Relaxed surfaces of HfMo6S14Cl12 (P-3m1)

Miller indices refer to the conventional cell with roughly a = 12.1 Å, c = 6.5 Å. A slab's termination, or an adsorbate's site, needn't be the most stable one. Unless it was free, the lattice is the bulk crystal's, which may come from another functional.

A (10-12) slab (48 Cl, 4 Hf, 24 Mo and 56 S atoms), relaxed in r2SCAN+D4 with the first 71 atoms held:
132
Lattice="11.8673 0 0 0 21.5649 0 0 0 30.6032" pbc="T T F"
S 0 6.087 12.107
S 2.51 13.766 12.279
S 9.357 13.766 12.279
Mo 0 13.693 12.38
Cl 3.287 17.308 12.374
Cl 8.58 17.308 12.374
Hf 0 0.986 12.519
Cl 3.287 6.23 12.665
Cl 8.58 6.23 12.665
Mo 0 9.845 12.658
S 2.51 9.771 12.759
S 9.357 9.771 12.759
S 0 17.451 12.931
S 5.934 4.844 13.349
Mo 1.343 7.629 13.361
Mo 10.525 7.629 13.361
Cl 1.776 2.373 13.5
Cl 10.092 2.373 13.5
Cl 5.934 14.3 13.717
S 1.616 14.784 13.778
S 10.252 14.784 13.778
Cl 5.934 1.861 14.051
S 0 5.627 14.074
S 5.934 8.115 14.073
Cl 0 11.881 14.096
S 4.318 20.523 14.369
S 7.549 20.523 14.369
Cl 0 21.006 14.43
Cl 4.158 11.369 14.647
Cl 7.709 11.369 14.647
Mo 4.591 6.113 14.786
Mo 7.276 6.113 14.786
S 0 8.898 14.798
S 5.934 17.855 15.216
S 3.423 3.97 15.388
S 8.444 3.97 15.388
Mo 5.934 3.897 15.489
Cl 2.646 7.512 15.482
Cl 9.221 7.512 15.482
Hf 5.934 12.755 15.628
Mo 5.934 0.049 15.767
Cl 2.646 17.998 15.773
Cl 9.221 17.998 15.773
S 3.423 21.54 15.868
S 8.444 21.54 15.868
S 5.934 7.655 16.04
S 0 16.613 16.457
Mo 4.591 19.398 16.47
Mo 7.276 19.398 16.47
Cl 4.158 14.142 16.608
Cl 7.709 14.142 16.608
Cl 0 4.504 16.826
S 4.318 4.988 16.886
S 7.549 4.988 16.886
Cl 5.934 2.085 17.205
Cl 0 13.63 17.159
S 5.934 17.396 17.183
S 0 19.883 17.181
S 1.616 10.727 17.478
S 10.252 10.727 17.478
Cl 5.934 11.21 17.538
Cl 1.776 1.573 17.756
Cl 10.092 1.573 17.756
Mo 1.343 17.882 17.894
Mo 10.525 17.882 17.894
S 5.934 20.667 17.907
S 2.51 15.739 18.496
S 9.357 15.739 18.496
Mo 0 15.665 18.597
Cl 3.287 19.281 18.591
Cl 8.58 19.281 18.591
Cl 5.934 12.481 7.771
S 4.327 18.584 8.157
S 7.54 18.584 8.157
Cl 4.161 9.476 8.465
Cl 7.706 9.476 8.465
S 5.934 15.923 9.025
Hf 5.934 10.752 9.446
Mo 5.934 19.697 9.515
Cl 2.67 16.042 9.566
Cl 9.197 16.042 9.566
S 3.407 19.616 9.661
S 8.46 19.616 9.661
Cl 5.934 0.381 9.913
S 0 14.634 10.239
Mo 4.591 17.475 10.266
Mo 7.276 17.475 10.266
Cl 0 2.172 10.468
Cl 4.179 12.084 10.696
Cl 7.688 12.084 10.696
Cl 0 11.657 10.953
S 5.934 15.485 10.989
S 0 17.892 10.964
S 1.623 8.759 11.263
S 10.244 8.759 11.263
Cl 5.934 9.115 11.401
Mo 1.342 15.901 11.678
Mo 10.525 15.901 11.678
S 5.934 18.837 11.66
Cl 1.806 20.987 11.715
Cl 10.061 20.987 11.715
S 0 7.976 18.267
Hf 0 2.952 18.693
Cl 3.271 8.067 18.823
Cl 8.596 8.067 18.823
Mo 0 11.776 18.898
S 2.495 11.679 19.019
S 9.373 11.679 19.019
S 0 19.42 19.15
Cl 1.814 4.568 19.527
Cl 10.053 4.568 19.527
S 5.934 6.485 19.52
Mo 1.342 9.52 19.545
Mo 10.526 9.52 19.545
S 1.598 16.767 19.993
S 10.269 16.767 19.993
S 0 7.538 20.228
S 5.934 9.832 20.176
Cl 0 13.825 20.329
Cl 0 1.848 20.819
Mo 4.583 7.837 20.912
Mo 7.285 7.837 20.912
S 0 10.766 21.013
Cl 5.934 3.347 21.438
S 3.39 5.703 21.506
S 8.477 5.703 21.506
Mo 5.934 5.62 21.659
Cl 2.665 9.29 21.656
Cl 9.202 9.29 21.656
S 5.934 9.361 22.151
S 4.344 6.726 23.024
S 7.524 6.726 23.024

A (0001) slab (24 Cl, 2 Hf, 12 Mo and 28 S atoms), relaxed in r2SCAN+D4 with the first 23 atoms held:
66
Lattice="11.8673 0 0 -5.9337 10.2774 0 0 0 28.2491" pbc="T T F"
Hf 0 0 12.873
S 4.318 2.493 14.023
S 7.549 2.493 14.023
S 5.934 5.292 14.023
Cl 0 2.05 14.226
Cl -4.158 9.252 14.226
Cl 4.158 9.252 14.226
Cl -2.646 5.324 14.597
Cl 2.646 5.324 14.597
Cl 0 9.907 14.597
S 0 6.852 14.83
Mo 5.934 1.876 15.684
Mo 4.591 4.201 15.684
Mo 7.276 4.201 15.684
S 3.423 1.977 15.758
S 8.444 1.977 15.758
S 5.934 6.324 15.758
S 0 3.953 16.509
S -2.51 8.301 16.509
S 2.51 8.301 16.509
Mo -1.343 6.077 16.583
Mo 1.343 6.077 16.583
Mo 0 8.402 16.583
S 4.356 2.515 7.602
S 7.511 2.515 7.602
S 5.934 5.247 7.602
Cl -2.652 5.321 8.169
Cl 2.652 5.321 8.169
Cl 0 9.913 8.169
S 0 6.852 8.414
Mo 5.934 1.877 9.279
S 3.421 1.975 9.343
S 8.446 1.975 9.343
Mo 4.592 4.2 9.279
Mo 7.275 4.2 9.279
S 5.934 6.327 9.343
S 0 3.977 10.072
S -2.489 8.289 10.072
S 2.489 8.289 10.072
Mo -1.341 6.078 10.172
Mo 1.341 6.078 10.172
Mo 0 8.4 10.172
S 5.934 3.426 11.032
Cl 5.934 0.366 11.246
Cl 3.283 4.956 11.246
Cl 8.584 4.956 11.246
Cl 1.766 1.019 11.449
Cl 10.102 1.019 11.449
Cl 5.934 8.238 11.449
S 0 4.954 11.834
S -1.643 7.8 11.834
S 1.643 7.8 11.834
S 5.934 3.426 17.436
Cl 5.934 0.367 17.662
Cl 3.284 4.955 17.662
Cl 8.583 4.955 17.662
Cl 1.751 1.011 17.87
Cl 10.116 1.011 17.87
Cl 5.934 8.256 17.87
S 0 4.978 18.242
S -1.623 7.788 18.242
S 1.623 7.788 18.242
Hf 0 0 19.393
Cl 0 2.047 20.636
Cl -4.161 9.254 20.636
Cl 4.161 9.254 20.636

A (30-31) slab (48 Cl, 4 Hf, 24 Mo and 56 S atoms), relaxed in r2SCAN+D4 with the first 70 atoms held:
132
Lattice="11.8673 0 0 -5.9337 22.1025 0 0 0 31.1129" pbc="T T F"
Mo 4.591 13.9 12.046
Mo 7.276 13.9 12.046
Mo -1.343 19.751 13.001
Mo 1.343 19.751 13.001
S 0 21.664 13.13
S 0 17.773 13.194
S 5.934 20.597 13.165
Cl 0 3.132 13.452
Cl -3.287 18.266 13.489
Cl 3.287 18.266 13.489
Cl 5.934 6.963 13.566
S 4.318 2.746 13.749
S 7.549 2.746 13.749
Cl -1.776 10.337 13.762
Cl 1.776 10.337 13.762
Mo 5.934 4.504 13.975
Hf 0 8.662 14.04
S -3.423 12.801 13.981
S 3.423 12.801 13.981
S 3.423 4.523 14.099
S 8.444 4.523 14.099
Mo 5.934 12.819 14.105
Cl -1.776 6.986 14.318
Cl 1.776 6.986 14.318
S 4.318 14.577 14.331
S 7.549 14.577 14.331
Cl 5.934 10.361 14.514
Cl 0 14.191 14.628
Cl -2.646 21.16 14.591
Cl 2.646 21.16 14.591
S 0 18.829 14.915
S 5.934 21.653 14.886
S 5.934 17.762 14.95
Mo -4.591 19.675 15.079
Mo 4.591 19.675 15.079
Mo 4.591 3.423 16.034
Mo 7.276 3.423 16.034
S 5.934 1.445 16.226
S 0 4.269 16.198
S 5.934 5.336 16.163
Cl 2.646 1.938 16.522
Cl 9.221 1.938 16.522
Cl 0 8.907 16.485
Cl 5.934 12.738 16.599
S 4.318 8.521 16.782
S 7.549 8.521 16.782
Cl -1.776 16.112 16.795
Cl 1.776 16.112 16.795
Mo 5.934 10.279 17.008
S -3.423 18.575 17.014
S 3.423 18.575 17.014
S 3.423 10.298 17.132
S 8.444 10.298 17.132
Hf 0 14.436 17.073
Mo 5.934 18.594 17.138
Cl -1.776 12.761 17.351
Cl 1.776 12.761 17.351
S -4.318 20.352 17.364
S 4.318 20.352 17.364
Cl 5.934 16.135 17.547
Cl 3.287 4.832 17.624
Cl 8.58 4.832 17.624
Cl 0 19.966 17.661
S 5.934 2.501 17.948
S 0 5.325 17.919
S 0 1.434 17.983
Mo 1.343 3.347 18.112
Mo 10.525 3.347 18.112
Mo 4.591 9.198 19.067
Mo 7.276 9.198 19.067
Cl 0 17.053 6.692
S -1.635 13.41 7.725
S 1.635 13.41 7.725
Mo 0 15.137 7.957
S -2.5 15.196 8.129
S 2.5 15.196 8.129
Cl 0 0.742 9.351
Cl 5.934 0.688 9.713
Mo -1.335 14.042 10.034
Mo 1.335 14.042 10.034
S 5.934 14.78 10.116
S 0 15.99 10.1
S 0 12.058 10.21
Cl 1.719 3.796 10.372
Cl 10.148 3.796 10.372
Cl -3.239 12.511 10.486
Cl 3.239 12.511 10.486
S -1.586 19.129 10.691
S 1.586 19.129 10.691
Mo 0 20.875 10.957
Hf 0 2.354 11.117
S -2.555 20.921 11.14
S 2.555 20.921 11.14
Cl -2.625 15.412 11.622
Cl 2.625 15.412 11.622
Cl 0 8.386 11.652
S 5.934 15.879 11.82
S 5.934 11.984 11.917
S 0 13.115 11.943
Cl 1.967 0.916 12.152
Cl 9.9 0.916 12.152
Cl 3.966 0.08 18.96
Cl 7.901 0.08 18.96
S 0 9.983 19.17
S 5.934 11.115 19.196
S 5.934 7.219 19.293
Cl 2.625 7.686 19.491
Cl 9.242 7.686 19.491
Cl 0 14.712 19.461
S 2.555 2.178 19.973
S 9.313 2.178 19.973
Hf 0 20.744 19.996
Mo 0 2.224 20.156
S 1.586 3.969 20.422
S 10.281 3.969 20.422
Cl 3.239 10.587 20.627
Cl 8.629 10.587 20.627
Cl -1.719 19.302 20.74
Cl 1.719 19.302 20.74
S 0 11.04 20.903
S 0 7.108 21.012
S 5.934 8.318 20.997
Mo -1.335 9.056 21.079
Mo 1.335 9.056 21.079
Cl 0 0.307 21.4
Cl 5.934 0.254 21.762
S 2.5 7.903 22.984
S 9.368 7.903 22.984
Mo 0 7.962 23.156
S -1.635 9.688 23.387
S 1.635 9.688 23.387
Cl 0 6.045 24.421
